Relaxed crystal structures

BaTi8O16 (C2/c), relaxed in r2SCAN+U:
{"group": "C2/c", "cell": {"a": 20.043, "b": 5.958, "c": 14.206, "beta": 133.7}, "sites": [["Ba", "4e", 0, 0.1285, 0.25], ["Ti", "8f", 0.0867, 0.3678, 0.0758], ["Ti", "8f", 0.0937, 0.1208, 0.5907], ["Ti", "8f", 0.2311, 0.3754, 0.8902], ["Ti", "8f", 0.2442, 0.1246, 0.3981], ["O", "8f", 0.0234, 0.1273, 0.9493], ["O", "8f", 0.0251, 0.378, 0.4537], ["O", "8f", 0.1421, 0.1386, 0.2143], ["O", "8f", 0.1473, 0.3877, 0.7112], ["O", "8f", 0.1791, 0.3727, 0.4091], ["O", "8f", 0.1801, 0.1222, 0.9072], ["O", "8f", 0.1903, 0.1223, 0.5872], ["O", "8f", 0.1928, 0.371, 0.0934]]}

TiGeO4 (Cmmm), relaxed in r2SCAN+U:
{"group": "Cmmm", "cell": {"a": 6.421, "b": 6.376, "c": 2.903}, "sites": [["Ti", "2a", 0, 0, 0], ["Ge", "2c", 0.5, 0, 0.5], ["O", "4g", 0.31, 0, 0], ["O", "4j", 0, 0.2004, 0.5]]}

Mn2TiO6 (P42/mnm), relaxed in r2SCAN+U:
{"group": "P4_2/mnm", "cell": {"a": 4.464, "c": 8.724}, "sites": [["Ti", "2a", 0, 0, 0], ["Mn", "4e", 0, 0, 0.3331], ["O", "4f", 0.3116, 0.3116, 0], ["O", "8j", 0.3019, 0.3019, 0.3307]]}

TiNb2O6 (P42/mnm), relaxed in r2SCAN+U:
{"group": "P4_2/mnm", "cell": {"a": 4.802, "c": 8.863}, "sites": [["Ti", "2a", 0, 0, 0], ["Nb", "4e", 0, 0, 0.3456], ["O", "4f", 0.2816, 0.2816, 0], ["O", "8j", 0.2965, 0.2965, 0.3374]]}

TiNbO4 (C2/m), relaxed in r2SCAN+U:
{"group": "C2/m", "cell": {"a": 9.468, "b": 5.965, "c": 4.725, "beta": 91.62}, "sites": [["Nb", "4g", 0, 0.2764, 0], ["Ti", "4i", 0.2311, 0, 0.5092], ["O", "8j", 0.1529, 0.2526, 0.3033], ["O", "4i", 0.39, 0, 0.2256], ["O", "4i", 0.1002, 0, 0.7993]]}

TiO (P-62m), no spin, relaxed in r2SCAN+U:
{"group": "P-62m", "cell": {"a": 4.991, "c": 2.88}, "sites": [["Ti", "1a", 0, 0, 0], ["Ti", "2d", "1/3", "2/3", 0.5], ["O", "3f", 0.3937, 0, 0]]}

TiGe2O6 (P42/mnm), relaxed in r2SCAN+U:
{"group": "P4_2/mnm", "cell": {"a": 4.474, "c": 8.727}, "sites": [["Ti", "2a", 0, 0, 0], ["Ge", "4e", 0, 0, 0.3335], ["O", "4f", 0.3107, 0.3107, 0], ["O", "8j", 0.3024, 0.3024, 0.329]]}

Cr2TiO6 (P42/mnm), relaxed in r2SCAN+U:
{"group": "P4_2/mnm", "cell": {"a": 4.482, "c": 8.795}, "sites": [["Ti", "2a", 0, 0, 0], ["Cr", "4e", 0, 0, 0.3329], ["O", "4f", 0.3071, 0.3071, 0], ["O", "8j", 0.2994, 0.2994, 0.3316]]}

TiV2O6 (P42/mnm), relaxed in r2SCAN+U:
{"group": "P4_2/mnm", "cell": {"a": 4.499, "c": 8.916}, "sites": [["Ti", "2a", 0, 0, 0], ["V", "4e", 0, 0, 0.3348], ["O", "4f", 0.3056, 0.3056, 0], ["O", "8j", 0.2969, 0.2969, 0.3333]]}

Al3TiO6 (R32), relaxed in r2SCAN:
{"group": "R32", "cell": {"a": 4.881, "c": 26.18}, "sites": [["Ti", "6c", 0, 0, 0.0476], ["Al", "6c", 0, 0, 0.1977], ["Al", "6c", 0, 0, 0.2986], ["Al", "6c", 0, 0, 0.4495], ["O", "9d", 0.3352, 0, 0], ["O", "9e", 0.3057, 0, 0.5], ["O", "18f", 0.6947, -0.0154, 0.249]]}

TiVO4 (Cmmm), relaxed in r2SCAN+U:
{"group": "Cmmm", "cell": {"a": 6.409, "b": 6.364, "c": 2.981}, "sites": [["Ti", "2a", 0, 0, 0], ["V", "2c", 0.5, 0, 0.5], ["O", "4g", 0.3048, 0, 0], ["O", "4j", 0, 0.2007, 0.5]]}

TiVO4 (C2/m), relaxed in r2SCAN+U:
{"group": "C2/m", "cell": {"a": 12.203, "b": 3.741, "c": 6.449, "beta": 106.91}, "sites": [["Ti", "4i", 0.1006, 0, 0.197], ["V", "4i", 0.1982, 0, 0.7809], ["O", "4i", 0.0576, 0, 0.8724], ["O", "4i", 0.1337, 0, 0.5147], ["O", "4i", 0.2614, 0, 0.1454], ["O", "4i", 0.3593, 0, 0.7856]]}

TiVO4 (C2/m), relaxed in r2SCAN+U:
{"group": "C2/m", "cell": {"a": 9.054, "b": 5.966, "c": 4.53, "beta": 90.14}, "sites": [["Ti", "4g", 0, 0.2397, 0], ["V", "4i", 0.2594, 0, 0.4837], ["O", "4i", 0.098, 0, 0.8008], ["O", "4i", 0.3985, 0, 0.2], ["O", "8j", 0.1527, 0.2529, 0.3049]]}

TiVO4 (P2/m), relaxed in r2SCAN+U:
{"group": "P2/m", "cell": {"a": 3.705, "b": 3.821, "c": 9.573, "beta": 90.46}, "sites": [["Ti", "2m", 0.2428, 0, 0.3689], ["V", "2n", 0.292, 0.5, 0.1301], ["O", "2m", 0.2443, 0, 0.1668], ["O", "2m", 0.2514, 0, 0.5828], ["O", "2n", 0.2528, 0.5, 0.9135], ["O", "2n", 0.2549, 0.5, 0.3267]]}

TiGe2O6 (Pnnm), relaxed in r2SCAN+U:
{"group": "Pnnm", "cell": {"a": 13.458, "b": 4.484, "c": 2.893}, "sites": [["Ti", "2a", 0, 0, 0], ["Ge", "4g", 0.3309, 1.0013, 0], ["O", "4g", 0.1053, 0.3119, 0], ["O", "4g", 0.4326, 0.2993, 0], ["O", "4g", 0.233, 0.6948, 0]]}

TiGe2O6 (Pbcn), relaxed in r2SCAN+U:
{"group": "Pbcn", "cell": {"a": 13.21, "b": 5.37, "c": 4.823}, "sites": [["Ti", "4c", 0, 0.1668, 0.25], ["Ge", "8d", 0.1694, 0.3442, 0.7607], ["O", "8d", 0.0939, 0.3892, 0.4334], ["O", "8d", 0.079, 0.1197, 0.9172], ["O", "8d", 0.2547, 0.1145, 0.5897]]}
